Relaxed surfaces of Hf5Ge4 (Pnma)

Miller indices refer to the conventional cell with roughly a = 7.0 Å, b = 13.4 Å, c = 7.1 Å. A slab's termination, or an adsorbate's site, needn't be the most stable one. Unless it was free, the lattice is the bulk crystal's, which may come from another functional.

A (010) slab with OH added as an adsorbate (16 Ge, 1 H, 20 Hf and 1 O atoms), relaxed in RPBE with the first 18 atoms held:
38
Lattice="7.1192 0 0 0 7.1904 0 0 0 27.4746" pbc="T T F"
Ge 5.732 0.033 6.225
Ge 2.172 3.563 6.225
Hf 0.948 1.211 7.179
Hf 4.508 2.385 7.179
Hf 7.02 4.918 7.187
Hf 3.46 5.867 7.187
Ge 3.141 0.891 9.002
Ge 6.701 2.705 9.002
Hf 2.235 3.609 9.123
Ge 4.842 4.586 9.131
Ge 1.283 6.199 9.131
Hf 5.795 7.176 9.123
Hf 1.018 1.248 10.804
Hf 4.577 2.347 10.804
Hf 6.987 4.843 11.169
Hf 3.427 5.942 11.169
Ge 5.725 0.213 11.936
Ge 2.165 3.383 11.936
Ge 4.932 3.81 13.041
Ge 1.369 6.976 13.042
Hf 3.673 1.242 13.787
Hf 0.118 2.347 13.783
Hf 2.52 4.844 14.175
Hf 6.069 5.944 14.175
Ge 5.822 1.004 15.811
Ge 2.263 2.592 15.822
Hf 1.291 0.014 15.863
Hf 4.866 3.571 15.862
Ge 0.381 4.496 15.964
Ge 3.944 6.299 15.98
Hf 3.651 1.292 17.847
Hf 0.141 2.319 17.756
Hf 2.534 4.717 17.78
Hf 6.085 6.024 17.879
Ge 4.939 3.642 18.739
Ge 1.371 7.135 18.73
O 4.983 0.168 19.13
H 5.377 0.559 19.926

A (132) slab (64 Ge and 80 Hf atoms), relaxed in r2SCAN:
144
Lattice="15.7463 0 0 3.0648 16.4428 0 0 0 25.306" pbc="T T F"
Ge 7.913 11.972 7.683
Hf 2.795 0.455 7.763
Hf 3.257 10.323 7.918
Ge 14.142 3.552 8.067
Ge 4.685 8.099 8.268
Ge 8.489 8.204 8.27
Ge 6.707 4.387 8.428
Hf 15.431 10.096 8.377
Ge 15.095 12.754 8.447
Ge 17.247 15.91 8.512
Ge 13.215 16.354 8.485
Hf 15.826 1.651 8.617
Ge 2.595 2.992 8.602
Hf 12.834 5.744 8.582
Hf 1.936 7.858 8.558
Ge 14.983 7.46 8.718
Ge 10.902 7.664 8.737
Hf 10.123 10.453 8.663
Hf 5.983 13.594 8.797
Hf 12.43 1.458 8.875
Hf 8.776 2.415 8.876
Hf 4.102 5.375 8.922
Hf 9.178 5.512 9.038
Ge 3.973 15.458 9.021
Ge 7.84 15.809 9.015
Hf 10.55 16.104 8.978
Hf 6.679 10.056 9.101
Ge 12.862 11.071 9.151
Hf 12.516 13.729 9.179
Hf 5.215 2.113 9.297
Hf 16.177 4.934 9.297
Hf 17.757 13.045 9.272
Ge 11.127 3.76 9.518
Hf 9.049 13.312 9.631
Hf 6.639 6.983 9.823
Ge 4.415 11.619 9.934
Ge 17.372 10.213 10.078
Hf 15.219 14.935 10.057
Hf 12.931 8.663 10.221
Ge 2.196 6.395 10.8
Hf 2.649 0.516 10.854
Ge 7.543 1.587 11.026
Ge 16.192 2.664 11.026
Ge 14.14 6.21 10.991
Hf 9.274 8.366 10.992
Hf 3.951 8.695 11.022
Ge 8.932 11.025 11.062
Hf 13.506 3.502 11.215
Hf 6.598 4.09 11.167
Hf 11.417 6.044 11.22
Hf 15.117 11.648 11.163
Ge 6.943 14.324 11.226
Ge 10.93 14.314 11.283
Hf 12.708 16.401 11.294
Hf 14.881 0.163 11.395
Hf 2.996 3.775 11.399
Hf 4.219 14.027 11.434
Ge 12.215 1.003 11.491
Ge 4.72 5.95 11.545
Hf 16.058 8.292 11.51
Ge 8.701 5.813 11.616
Hf 11.603 11.425 11.682
Ge 17.192 13.95 11.684
Hf 8.922 16.046 11.692
Ge 6.624 9.078 11.76
Hf 6.358 11.74 11.795
Ge 13.443 13.765 11.847
Hf 9.841 3.114 11.894
Ge 4.851 2.057 12.119
Hf 2.654 11.442 12.163
Hf 16.129 5.128 12.461
Ge 11.322 8.547 12.65
Ge 13.759 9.73 12.656
Hf 8.952 13.149 12.845
Hf 6.681 6.834 13.143
Ge 4.484 16.219 13.187
Hf 15.241 15.163 13.412
Ge 11.639 4.512 13.459
Hf 2.977 6.536 13.511
Ge 2.711 9.198 13.546
Hf 16.16 2.23 13.614
Ge 7.89 4.326 13.622
Hf 13.479 6.851 13.624
Ge 16.38 12.463 13.69
Ge 9.802 0.831 13.815
Hf 9.023 9.984 13.796
Ge 4.615 12.326 13.761
Hf 7.136 1.671 13.911
Hf 5.116 4.249 13.872
Hf 6.339 14.501 13.907
Hf 12.373 1.876 14.012
Ge 14.151 3.962 14.023
Ge 2.392 3.952 14.08
Hf 9.965 6.629 14.143
Hf 13.665 12.233 14.086
Hf 2.738 14.187 14.139
Hf 11.576 14.774 14.091
Ge 16.15 7.252 14.244
Ge 14.474 0.246 14.28
Hf 5.384 9.581 14.284
Hf 15.808 9.911 14.314
Ge 10.942 12.067 14.315
Ge 8.89 15.612 14.28
Hf 3.621 1.318 14.451
Ge 7.14 11.882 14.506
Hf 12.151 9.614 15.084
Hf 9.862 3.342 15.249
Ge 7.71 8.063 15.228
Ge 4.92 6.657 15.372
Hf 2.696 11.293 15.483
Hf 16.033 4.964 15.675
Ge 13.955 14.516 15.788
Hf 7.325 5.232 16.034
Hf 8.904 13.343 16.009
Hf 4.12 16.164 16.009
Hf 12.565 4.547 16.127
Ge 12.219 7.205 16.155
Hf 2.656 8.22 16.205
Hf 14.532 2.173 16.328
Ge 1.495 2.468 16.291
Ge 5.362 2.818 16.285
Hf 15.903 12.764 16.268
Hf 9.587 0.375 16.431
Hf 5.234 12.902 16.384
Hf 16.306 15.861 16.43
Hf 3.352 4.683 16.509
Hf 14.959 7.823 16.643
Ge 14.179 10.613 16.569
Ge 10.099 10.816 16.588
Hf 6.191 0.182 16.689
Hf 7.4 10.418 16.748
Hf 12.248 12.532 16.724
Ge 6.74 15.284 16.704
Ge 11.867 1.922 16.821
Ge 7.835 2.366 16.794
Ge 9.986 5.523 16.859
Hf 9.65 8.18 16.928
Ge 2.628 13.89 16.878
Ge 16.592 10.072 17.036
Ge 4.65 10.177 17.038
Ge 10.94 14.724 17.239
Hf 6.078 7.953 17.388
Hf 3.476 1.378 17.543
Ge 1.422 6.304 17.622

A (231) slab (64 Ge and 80 Hf atoms), relaxed in r2SCAN:
144
Lattice="15.8515 0 0 -3.2542 16.4064 0 0 0 25.0047" pbc="T T F"
Ge 2.376 8.946 7.609
Hf 13.258 5.117 7.749
Hf 5.802 11.468 7.791
Ge 7.003 13.787 7.96
Ge 12.081 0.969 8.084
Ge 10.749 13.744 8.055
Ge 8.143 1.992 8.158
Hf 12.674 11.844 8.16
Hf -0.455 16.126 8.296
Ge 8.977 5.898 8.384
Hf 4.228 13.952 8.393
Ge 1.565 14.234 8.354
Ge -2.637 14.446 8.448
Ge 7.222 9.433 8.483
Ge -0.908 10.671 8.502
Ge 4.945 5.825 8.571
Ge -0.543 6.588 8.584
Hf 2.009 11.454 8.625
Hf 3.74 3.35 8.732
Hf 6.39 16.379 8.74
Hf 14.704 0.204 8.781
Hf 0.103 4.027 8.842
Hf 2.267 6.236 8.778
Hf 13.262 8.471 8.86
Hf 10.529 3.422 8.981
Hf 8.957 11.762 8.962
Hf 5.932 0.534 9.094
Ge 1.236 1.632 9.133
Ge 13.52 2.88 9.138
Hf 7.073 4.178 9.05
Ge 11.428 6.355 9.112
Hf 9.598 8.505 9.247
Hf 4.42 8.668 9.205
Hf 8.945 14.899 9.633
Hf 0.648 8.858 9.684
Hf -0.666 13.161 9.799
Ge 11.45 10.376 9.882
Ge 4.38 11.572 9.893
Hf 6.924 7.087 10.02
Ge 0.714 15.503 10.601
Ge 4.423 15.539 10.628
Hf 6.257 13.468 10.675
Ge 5.602 2.686 10.793
Ge 2.077 4.062 10.785
Hf 12.138 1.339 10.876
Hf 11.56 13.192 10.885
Hf -2.171 15.794 10.877
Hf 13.12 4.986 10.952
Hf 8.453 2.046 11.144
Hf 9.548 5.659 11.126
Ge 2.612 7.63 11.127
Hf 3.175 1.632 11.181
Hf 6.823 10.338 11.19
Ge 0.789 11.246 11.18
Hf 2.638 13.464 11.212
Ge -1.514 7.855 11.256
Ge 10.966 15.877 11.263
Hf 15.343 2.334 11.406
Hf 4.425 5.395 11.394
Hf 0.435 5.972 11.421
Hf 11.65 7.933 11.426
Ge 8.65 12.688 11.418
Ge 6.886 16.035 11.398
Hf -2.044 10.624 11.47
Ge 8.76 8.159 11.746
Ge 10.775 3.385 11.807
Ge 7.192 4.749 11.787
Ge 5.172 8.183 11.878
Hf 3.189 10.236 11.866
Hf 10.074 10.548 12.142
Hf 5.839 0.29 12.258
Ge -1.916 13.386 12.291
Hf 0.53 8.863 12.746
Ge 5.03 12.174 12.714
Hf 8.892 15.011 12.862
Ge 1.196 0.969 13.127
Hf -0.075 15.323 13.138
Ge -0.823 4.404 13.218
Ge 11.445 5.768 13.198
Ge 13.46 0.994 13.259
Hf 5.159 14.935 13.535
Hf 10.57 1.22 13.578
Hf 5.933 3.181 13.584
Hf 1.944 3.758 13.611
Hf 6.877 6.818 13.598
Ge 12.08 9.524 13.607
Ge 10.316 12.871 13.586
Ge 7.882 1.298 13.749
Ge 8 9.682 13.741
Hf 3.193 7.521 13.823
Hf 0.476 12.095 13.793
Ge 2.325 14.313 13.825
Hf 12.143 15.221 13.815
Ge 3.757 1.523 13.877
Hf 12.672 3.494 13.879
Hf 13.767 7.107 13.861
Hf 9.1 4.167 14.053
Hf 10.082 7.814 14.128
Hf 5.285 9.765 14.127
Hf 7.405 12.367 14.12
Ge 4.291 5.091 14.22
Ge 0.767 6.467 14.212
Hf 12.709 12.091 14.329
Ge -1.309 10.021 14.377
Ge 2.401 10.056 14.404
Hf 15.296 2.066 14.985
Ge -1.266 13.987 15.112
Ge 7.516 15.183 15.122
Hf 3.78 12.399 15.205
Hf 5.721 0.294 15.321
Hf 10.021 10.66 15.372
Hf 1.949 0.485 15.799
Hf 12.622 0.648 15.757
Ge 10.792 2.797 15.893
Ge 8.7 6.273 15.867
Ge 5.133 7.52 15.871
Hf 0.437 8.619 15.91
Hf -0.705 4.975 15.955
Hf 11.691 5.731 16.024
Hf 10.008 13.798 16.042
Hf 8.959 0.682 16.144
Hf 4.101 2.917 16.227
Hf 6.266 5.126 16.162
Hf 7.516 8.949 16.224
Hf 2.629 5.803 16.273
Hf 12.576 9.18 16.264
Ge 6.912 2.565 16.421
Ge 1.424 3.328 16.433
Hf 1.106 14.105 16.38
Ge 4.022 14.888 16.502
Ge 11.744 16.126 16.522
Ge 13.243 3.255 16.62
Ge 5.751 11.113 16.556
Hf -1.113 11.608 16.612
Hf 3.57 9.433 16.709
Ge 1.549 11.325 16.65
Ge 14.077 7.161 16.847
Hf 6.292 13.715 16.845
Ge 10.139 8.184 16.921
Ge 8.217 11.815 16.95
Ge 11.963 11.772 17.044
Hf -2.688 14.091 17.214
Hf 8.962 4.036 17.255
Ge 3.993 0.206 17.395

A (231) slab (64 Ge and 80 Hf atoms), relaxed in r2SCAN:
144
Lattice="15.8515 0 0 -3.2542 16.4064 0 0 0 25.9169" pbc="T T F"
Hf 15.292 2.16 7.531
Ge -0.891 14.334 8.054
Hf 5.853 0.524 8.275
Ge 7.037 2.852 8.382
Hf 12.707 0.912 8.646
Ge 10.798 2.793 8.569
Ge 8.858 6.417 8.572
Ge 4.914 7.448 8.628
Ge 1.563 3.26 8.705
Hf -0.412 5.249 8.747
Ge 11.799 16.146 8.69
Hf 4.241 2.985 8.839
Ge 13.342 3.547 8.773
Ge 5.742 11.333 8.845
Ge 3.991 14.86 8.915
Hf 2.01 0.481 9.046
Ge 1.664 11.258 9.018
Hf 6.411 5.425 9.213
Hf 0.494 8.776 9.177
Hf -1.042 11.686 9.204
Hf 11.472 5.678 9.253
Hf 12.619 9.484 9.286
Ge 11.954 11.999 9.327
Hf 9.963 13.951 9.3
Hf 8.988 0.807 9.412
Hf 7.249 8.85 9.444
Hf 2.703 5.969 9.529
Hf 3.825 9.625 9.497
Ge 8.169 11.759 9.513
Ge 13.846 7.151 9.626
Ge 10.269 8.315 9.591
Hf 1.171 14.126 9.648
Hf 6.387 13.936 9.666
Hf 8.961 3.96 10.095
Hf -2.627 14.332 10.12
Ge 4.371 0.615 10.339
Ge 8.216 15.815 10.341
Hf 3.673 12.516 10.445
Hf 15.164 2.195 10.475
Hf 6.295 2.503 11.082
Ge 0.702 4.545 11.052
Ge 4.43 4.557 11.078
Ge 2.35 8.111 11.219
Ge -1.211 9.473 11.207
Hf 13.671 4.853 11.336
Hf 9.895 10.478 11.307
Hf 11.568 2.214 11.399
Hf 8.868 6.817 11.368
Ge -0.656 13.077 11.549
Ge 0.805 0.255 11.63
Hf 5.181 7.466 11.631
Hf 6.287 11.099 11.568
Hf 3.584 15.754 11.612
Hf 2.635 2.495 11.68
Ge 10.97 4.915 11.726
Hf -0.06 7.086 11.681
Ge 11.103 13.292 11.687
Hf 1.125 10.815 11.843
Ge 8.673 1.732 11.866
Ge 6.895 5.066 11.861
Hf 12.103 7.778 11.896
Hf 13.08 11.408 11.932
Hf 8.41 13.381 11.861
Hf 10.538 16.053 11.98
Ge 3.932 10.186 12.234
Ge 5.514 13.597 12.169
Ge 7.483 8.842 12.316
Ge 1.915 13.611 12.313
Hf -0.056 15.657 12.317
Hf 6.813 15.983 12.586
Hf 2.586 5.732 12.704
Ge 13.907 2.456 12.839
Ge 5.059 1.17 13.078
Hf -2.726 14.302 13.213
Hf 8.899 4.05 13.331
Hf -0.084 4.377 13.599
Ge 13.797 6.422 13.604
Ge 8.229 11.191 13.6
Ge 10.197 6.436 13.748
Ge 11.779 9.847 13.683
Hf 5.174 3.98 13.937
Hf 2.632 8.625 13.985
Hf 3.609 12.255 14.021
Ge 10.293 1.895 14.051
Hf 7.302 6.652 14.056
Hf -1.265 9.218 14.073
Ge 8.816 14.967 14.056
Hf 0.48 1.132 14.237
Ge 4.609 6.741 14.23
Hf -0.08 12.947 14.236
Ge 4.742 15.118 14.191
Ge 2.31 3.372 14.287
Hf 12.127 4.279 14.305
Hf 9.424 8.934 14.349
Hf 10.53 12.567 14.286
Ge 0.517 6.956 14.367
Hf 7.398 1.412 14.518
Hf 6.843 13.216 14.549
Hf 5.817 9.556 14.609
Hf 2.041 15.18 14.581
Ge 1.072 10.56 14.71
Ge 13.362 11.922 14.698
Hf 12.671 1.124 14.835
Ge 11.281 15.476 14.839
Ge -0.842 15.488 14.865
Hf 3.802 1.432 15.442
Hf 12.039 7.517 15.472
Ge 14.595 3.012 15.577
Ge 7.496 4.219 15.576
Hf 2.487 5.701 15.797
Hf 6.751 16.073 15.822
Hf 14.54 5.907 16.269
Hf 9.325 6.097 16.251
Ge 5.443 11.718 16.326
Ge 1.865 12.882 16.291
Ge 7.543 8.274 16.404
Hf 11.887 10.408 16.42
Hf 13.009 14.064 16.388
Hf 9.978 2.82 16.505
Hf 8.463 11.184 16.473
Hf 5.749 6.082 16.617
Ge 3.758 8.034 16.59
Hf 3.093 10.549 16.631
Hf 0.903 8.347 16.713
Hf -0.634 11.257 16.74
Hf 4.239 14.355 16.664
Hf 9.301 14.609 16.704
Hf 1.104 3.146 16.87
Ge 14.048 8.776 16.899
Ge 11.721 5.173 17.002
Ge 5.624 0.08 17.144
Hf 14.725 0.642 17.078
Ge 9.97 8.701 17.072
Ge 1.551 0.367 17.212
Ge 3.912 3.887 17.227
Hf 0.272 14.784 17.17
Ge 8.168 0.834 17.348
Hf 6.259 2.715 17.271
Ge 10.798 12.585 17.289
Ge 6.853 13.617 17.345
Ge 11.929 0.775 17.535
Hf 13.113 3.103 17.642
Ge 0.751 5.699 17.863
Hf 3.674 1.466 18.386

A (132) slab (64 Ge and 80 Hf atoms), relaxed in r2SCAN with the first 65 atoms held:
144
Lattice="15.7463 0 0 3.0648 16.4428 0 0 0 25.1779" pbc="T T F"
Ge 13.905 3.459 10.745
Ge 8.447 8.179 10.832
Hf 15.503 10.191 10.928
Hf 8.942 2.386 10.995
Ge 4.644 8.026 11.048
Ge 15.214 12.83 11.018
Ge 6.662 4.537 11.119
Hf 12.907 5.89 11.128
Hf 10.268 10.547 11.08
Hf 15.849 1.745 11.245
Hf 1.922 7.89 11.241
Hf 5.736 13.61 11.181
Ge 13.182 16.147 11.191
Hf 3.998 5.329 11.266
Ge 17.197 16.057 11.317
Hf 5.337 2.006 11.53
Ge 10.95 7.721 11.479
Hf 9.232 5.59 11.551
Ge 14.965 7.631 11.606
Hf 6.664 10.167 11.615
Hf 10.478 15.888 11.556
Hf 12.175 1.445 11.668
Ge 2.673 2.798 11.677
Hf 17.878 13.231 11.717
Ge 7.756 15.751 11.749
Hf 16.14 4.949 11.802
Ge 12.932 10.947 11.779
Hf 12.644 13.586 11.869
Ge 3.953 15.598 11.965
Ge 11.176 3.876 12.051
Hf 8.969 13.286 12.292
Hf 6.642 6.993 12.506
Ge 17.446 10.287 12.711
Ge 4.43 11.657 12.672
Hf 15.234 14.951 12.877
Hf 12.907 8.658 13.091
Ge 7.635 1.625 13.331
Ge 2.176 6.346 13.418
Hf 9.232 8.358 13.514
Hf 2.672 0.552 13.581
Ge 14.12 6.193 13.634
Ge 8.944 10.996 13.604
Ge 16.138 2.703 13.706
Hf 6.637 4.056 13.714
Hf 3.998 8.713 13.666
Hf 11.398 6.056 13.827
Hf 15.212 11.777 13.767
Ge 6.911 14.313 13.777
Hf 12.644 16.354 13.832
Hf 13.474 3.495 13.852
Ge 10.926 14.223 13.904
Hf 14.813 0.172 14.117
Hf 2.962 3.756 14.137
Ge 4.679 5.887 14.065
Hf 4.208 14.054 14.142
Ge 8.694 5.797 14.192
Hf 16.14 8.333 14.202
Ge 12.149 0.964 14.263
Hf 11.608 11.397 14.303
Ge 17.232 13.917 14.335
Hf 8.969 16.054 14.254
Hf 9.869 3.115 14.388
Ge 6.662 9.114 14.365
Hf 6.373 11.752 14.455
Ge 13.429 13.764 14.551
Ge 16.652 14.908 7.452
Ge 14.235 13.953 7.569
Hf 9.014 2.296 7.827
Hf 9.509 12.211 7.953
Ge 4.61 5.387 8.166
Ge 14.778 10.061 8.217
Ge 10.946 9.973 8.306
Ge 12.989 6.248 8.392
Hf 6.094 11.976 8.392
Ge 5.635 14.616 8.446
Ge 0.692 1.711 8.499
Ge 4.69 1.296 8.624
Hf 3.395 7.657 8.601
Hf 8.216 9.73 8.629
Hf 6.298 3.495 8.73
Hf 15.143 4.234 8.651
Ge 8.84 4.826 8.7
Ge 17.199 9.547 8.733
Hf 16.537 12.385 8.671
Ge 5.52 9.345 8.807
Hf 12.2 15.458 8.791
Hf 13.735 1.388 8.884
Hf 10.355 7.208 8.908
Hf 2.913 3.258 9.037
Hf 15.446 7.396 9.004
Ge 11.003 1.216 9.055
Hf 13.107 12.014 9.121
Hf 2.98 15.45 9.105
Ge 7.159 0.886 9.16
Hf 11.496 3.946 9.238
Ge 3.563 12.88 9.28
Hf 8.309 14.891 9.327
Ge 1.66 5.635 9.446
Hf 6.675 6.771 9.355
Hf 12.896 8.851 9.797
Hf 15.236 15.146 9.769
Ge 10.709 13.463 9.993
Hf 2.667 0.308 10.141
Ge 7.947 12.093 10.177
Hf 3.445 10.497 10.331
Ge 4.977 2.087 14.441
Hf 2.673 11.431 15.048
Hf 16.135 5.175 15.215
Ge 13.926 9.856 15.211
Ge 11.191 8.506 15.336
Hf 8.979 13.089 15.586
Hf 6.626 6.853 15.725
Ge 4.485 16.302 15.935
Hf 13.554 7.05 16.046
Hf 15.201 15.171 16.03
Hf 7.321 1.582 16.127
Ge 11.678 4.594 16.177
Hf 3.049 6.409 16.161
Ge 2.585 9.031 16.157
Hf 8.842 9.914 16.222
Hf 15.922 2.225 16.347
Hf 5.065 4.066 16.431
Ge 7.781 4.355 16.419
Hf 6.44 14.548 16.379
Hf 9.777 6.506 16.507
Hf 11.535 14.726 16.479
Hf 3.755 1.259 16.588
Hf 5.246 9.661 16.57
Ge 4.683 12.414 16.617
Ge 16.351 12.596 16.576
Ge 9.963 0.684 16.69
Hf 12.517 1.993 16.657
Ge 14.131 4.176 16.76
Hf 13.654 12.205 16.754
Hf 2.736 14.285 16.774
Ge 2.388 3.781 16.895
Ge 16.208 7.305 16.929
Hf 15.797 9.96 16.981
Ge 8.912 15.706 16.976
Ge 10.911 11.948 17.085
Ge 14.206 0.109 17.216
Ge 7.117 11.804 17.177
Hf 12.319 9.714 17.409
Hf 9.819 3.224 17.544

A (121) slab (48 Ge and 60 Hf atoms), relaxed in r2SCAN:
108
Lattice="9.9922 0 0 -0.1109 16.7257 0 0 0 27.6857" pbc="T T F"
Ge 5.881 14.65 7.637
Ge 8.179 1.573 7.908
Hf 9.781 3.599 8.31
Ge 7.668 9.605 8.423
Ge 5.154 9.781 8.519
Ge 9.319 13.347 8.52
Hf 6.695 12.266 8.629
Ge 8.796 5.945 8.708
Hf 8.082 15.646 8.702
Hf 6.561 3.933 8.762
Ge 4.084 5.559 8.921
Hf 6.398 7.124 8.906
Hf 0.746 0.842 9.075
Hf 5.778 0.864 9.083
Hf 9.678 10.978 9.517
Ge 1.528 8.967 9.566
Ge 3.227 0.126 9.775
Hf 3.424 2.927 9.967
Hf 3.291 11.215 9.971
Hf 1.394 14.422 10.014
Hf 4.849 14.65 10.021
Hf 1.475 6.021 10.053
Hf 3.952 8.143 10.395
Hf 9.045 8.121 10.401
Ge 0.787 3.197 10.607
Hf 8.347 1.747 10.723
Hf 6.513 9.951 10.975
Ge 6.014 2.89 11.087
Ge 6.947 16.024 11.133
Ge 9.602 16.09 11.132
Hf 8.224 4.896 11.341
Ge 5.654 12.468 11.285
Hf 8.284 13.36 11.355
Hf 4.848 5.261 11.546
Ge 6.642 7.345 11.54
Ge 0.981 12.188 11.554
Hf 4.954 0.631 12.131
Ge 8.785 10.437 12.142
Ge 3.121 15.309 12.075
Hf 1.641 1.017 12.324
Ge 4.099 10.19 12.43
Ge 0.09 6.674 12.485
Ge 2.768 6.719 12.463
Hf 1.463 9.306 12.458
Ge 3.82 2.957 12.837
Hf 3.27 12.706 12.778
Hf 1.536 4.282 12.93
Ge 9.168 2.736 13.065
Hf 5.744 14.548 13.131
Hf 0.713 14.555 13.119
Ge 6.619 5.759 13.641
Hf 4.882 7.973 13.553
Hf 8.3 16.713 13.708
Hf 8.26 8.302 13.837
Hf 6.562 11.408 13.849
Hf 6.522 2.997 13.977
Ge 8.203 13.951 14.044
Hf -0.052 11.737 14.133
Ge 5.765 0.249 14.621
Hf 4.117 5.155 14.567
Hf 9.078 5.162 14.555
Ge 1.121 0.028 14.849
Hf 3.294 15.428 14.756
Hf 1.56 7.004 14.908
Hf 3.367 10.404 15.228
Ge 2.061 12.991 15.222
Ge 4.74 13.036 15.201
Ge 0.731 9.52 15.256
Hf 3.299 1.967 15.362
Ge 6.037 9.273 15.544
Hf -0.013 2.354 15.554
Ge 1.709 4.401 15.61
Ge 3.849 7.522 16.132
Ge 8.18 12.365 16.146
Hf -0.018 14.449 16.14
Hf 6.538 6.35 16.331
Hf 6.598 14.814 16.344
Ge 9.168 7.242 16.401
Ge 8.919 0.095 16.599
Ge 5.22 3.62 16.554
Ge 7.875 3.686 16.552
Hf 8.309 9.759 16.711
Hf 6.586 1.238 16.963
Ge 4.043 16.513 17.079
Hf 0.878 11.567 17.291
Hf 5.777 11.59 17.284
Hf 3.355 13.689 17.633
Hf 1.517 0.057 17.719
Hf -0.019 5.06 17.664
Hf 3.436 5.288 17.672
Hf 1.539 8.495 17.715
Ge 1.714 2.858 17.91
Ge 3.302 10.743 18.12
Hf 5.144 8.732 18.169
Hf 4.194 2.143 18.611
Hf 9.155 2.121 18.603
Hf 8.424 12.586 18.78
Ge 0.745 14.151 18.765
Hf 8.261 15.777 18.924
Hf 6.74 4.064 18.984
Ge 6.026 13.765 18.978
Hf 8.127 7.444 19.056
Ge 5.503 6.363 19.165
Ge 9.668 9.929 19.167
Ge 7.153 10.105 19.263
Hf 5.041 16.111 19.376
Ge 6.754 1.411 19.778
Ge 8.941 5.06 20.049

A (201) slab (64 Ge and 80 Hf atoms), relaxed in r2SCAN:
144
Lattice="13.4133 0 0 0 15.8515 0 0 0 27.6041" pbc="T T F"
Ge 3.353 11.301 7.482
Ge 3.353 15.111 7.521
Ge 7.264 10.939 7.848
Ge 12.856 10.939 7.848
Hf 10.06 10.444 7.96
Ge 10.06 7.801 8.2
Hf 1.449 13.128 8.302
Hf 5.257 13.128 8.302
Ge 10.06 3.387 8.404
Hf 3.353 6.82 8.64
Ge 0.583 7.016 8.564
Ge 6.124 7.016 8.564
Hf 1.647 9.545 8.628
Hf 5.06 9.545 8.628
Hf 8.436 5.629 8.909
Hf 11.684 5.629 8.909
Hf 1.287 4.352 8.968
Hf 5.42 4.352 8.968
Ge 7.338 15.133 9.023
Ge 12.782 15.133 9.023
Hf 1.674 0.652 9.169
Hf 5.032 0.652 9.169
Hf 8.437 12.725 9.446
Hf 11.683 12.725 9.446
Hf 10.06 15.361 9.404
Hf 7.869 2.119 9.736
Hf 12.251 2.119 9.736
Ge 3.353 2.666 9.737
Hf 7.971 8.958 9.971
Hf 12.149 8.958 9.971
Ge 3.353 14.381 9.97
Hf 3.353 11.637 10.235
Ge 0.479 11.467 10.393
Ge 6.228 11.467 10.393
Ge 3.353 8.737 10.57
Ge 10.06 10.72 10.642
Ge 3.353 5.112 10.727
Ge 10.06 7.021 10.662
Ge 7.265 4.443 10.987
Ge 12.855 4.443 10.987
Hf 10.06 4.195 11.14
Ge 10.06 1.498 11.293
Hf 1.27 6.813 11.347
Hf 5.437 6.813 11.347
Ge 10.06 13.275 11.5
Hf 1.306 13.781 11.747
Hf 5.4 13.781 11.747
Hf 3.353 0.574 11.793
Ge 0.58 0.819 11.75
Ge 6.127 0.819 11.75
Hf 1.668 3.228 11.912
Hf 5.039 3.228 11.912
Hf 8.323 15.25 11.987
Hf 11.797 15.25 11.987
Hf 1.661 10.052 12.306
Hf 5.046 10.052 12.306
Hf 8.384 6.282 12.671
Hf 11.736 6.282 12.671
Ge 7.262 8.661 12.68
Ge 12.858 8.661 12.68
Hf 10.06 8.941 12.665
Hf 7.988 11.504 12.659
Hf 12.132 11.504 12.659
Ge 3.353 12.081 12.885
Ge 3.353 7.973 13.139
Hf 8.001 2.639 13.187
Hf 12.119 2.639 13.187
Hf 3.353 5.31 13.441
Ge 0.543 5.124 13.64
Ge 6.163 5.124 13.64
Ge 10.06 0.662 13.741
Ge 3.353 14.583 13.748
Ge 3.353 2.452 13.863
Ge 10.06 4.383 13.856
Ge 7.25 13.842 13.964
Ge 12.87 13.842 13.964
Hf 10.06 13.656 14.163
Hf 1.295 0.475 14.417
Hf 5.412 0.475 14.417
Ge 10.06 10.993 14.465
Ge 10.06 6.885 14.72
Hf 1.281 7.462 14.945
Hf 5.426 7.462 14.945
Hf 3.353 10.025 14.939
Ge 0.556 10.305 14.924
Ge 6.151 10.305 14.924
Hf 1.678 12.684 14.933
Hf 5.029 12.684 14.933
Hf 8.367 8.914 15.298
Hf 11.753 8.914 15.298
Hf 1.616 3.716 15.617
Hf 5.091 3.716 15.617
Hf 8.375 15.738 15.692
Hf 11.745 15.738 15.692
Hf 10.06 2.541 15.811
Ge 7.286 2.295 15.854
Ge 12.833 2.295 15.854
Hf 8.013 5.185 15.857
Hf 12.107 5.185 15.857
Ge 3.353 5.691 16.104
Ge 3.353 1.617 16.311
Hf 7.976 12.153 16.257
Hf 12.144 12.153 16.257
Hf 3.353 14.771 16.465
Ge 0.558 14.523 16.617
Ge 6.149 14.523 16.617
Ge 3.353 11.945 16.942
Ge 10.06 13.854 16.877
Ge 3.353 8.246 16.962
Ge 10.06 10.229 17.035
Ge 7.186 7.499 17.211
Ge 12.934 7.499 17.211
Hf 10.06 7.329 17.37
Ge 10.06 4.585 17.635
Hf 1.264 10.007 17.633
Hf 5.442 10.007 17.633
Ge 10.06 0.448 17.867
Hf 1.163 0.996 17.869
Hf 5.544 0.996 17.869
Hf 3.353 3.605 18.2
Hf 1.73 6.241 18.158
Hf 4.976 6.241 18.158
Hf 8.381 2.462 18.435
Hf 11.739 2.462 18.435
Ge 0.631 3.833 18.581
Ge 6.075 3.833 18.581
Hf 7.994 14.614 18.636
Hf 12.126 14.614 18.636
Hf 1.73 13.337 18.695
Hf 4.977 13.337 18.695
Hf 8.354 9.421 18.976
Hf 11.766 9.421 18.976
Ge 7.29 11.95 19.041
Ge 12.83 11.95 19.041
Hf 10.06 12.146 18.964
Ge 3.353 15.579 19.2
Hf 8.156 5.838 19.302
Hf 11.964 5.838 19.302
Ge 3.353 11.165 19.405
Hf 3.353 8.522 19.644
Ge 0.558 8.027 19.756
Ge 6.149 8.027 19.756
Ge 10.06 3.855 20.083
Ge 10.06 7.665 20.122
